Relaxed structures: BaLuO6I

In BaLuO6I, every Lu atom was replaced by Sc, La or Gd. Each began in the structure of BaLuO6I, and the atoms and the lattice relaxed within its symmetry.

BaLuO6I (P312), relaxed in WC (SIESTA):
{"group": "P312", "cell": {"a": 5.599, "c": 5.569}, "sites": [["Ba", "1c", "1/3", "2/3", 0], ["I", "1b", 0, 0, 0.5], ["Lu", "1f", "2/3", "1/3", 0.5], ["O", "6l", 0.3002, 0.0294, 0.7026]]}

BaScO6I (P312), relaxed in r2SCAN (VASP):
{"group": "P312", "cell": {"a": 5.389, "c": 5.653}, "sites": [["Ba", "1c", "1/3", "2/3", 0], ["I", "1b", 0, 0, 0.5], ["O", "6l", 0.3012, 0.0327, 0.691], ["Sc", "1f", "2/3", "1/3", 0.5]]}

BaLaO6I (P312), unstable to distortion according to a learned potential, relaxed in r2SCAN (VASP):
{"group": "P312", "cell": {"a": 5.866, "c": 5.365}, "sites": [["Ba", "1c", "1/3", "2/3", 0], ["I", "1b", 0, 0, 0.5], ["La", "1f", "2/3", "1/3", 0.5], ["O", "6l", 0.2684, 0.0073, 0.6996]]}

BaLaO6I (P312), unstable to distortion according to a learned potential, relaxed in WC (SIESTA):
{"group": "P312", "cell": {"a": 5.911, "c": 5.377}, "sites": [["Ba", "1c", "1/3", "2/3", 0], ["I", "1b", 0, 0, 0.5], ["La", "1f", "2/3", "1/3", 0.5], ["O", "6l", 0.2775, 0.0093, 0.7071]]}

BaLaO6I (P312), held on the lattice of BaLuO6I, relaxed in PBEsol (VASP):
{"group": "P312", "cell": {"a": 5.547, "c": 5.516}, "sites": [["Ba", "1c", "1/3", "2/3", 0], ["I", "1b", 0, 0, 0.5], ["La", "1f", "2/3", "1/3", 0.5], ["O", "6l", 0.0043, 0.2757, 0.7015]]}

BaLaO6I (P312), held on the lattice of BaLuO6I, relaxed in r2SCAN (VASP):
{"group": "P312", "cell": {"a": 5.557, "c": 5.562}, "sites": [["Ba", "1c", "1/3", "2/3", 0], ["I", "1b", 0, 0, 0.5], ["La", "1f", "2/3", "1/3", 0.5], ["O", "6l", 0.0047, 0.2733, 0.6984]]}
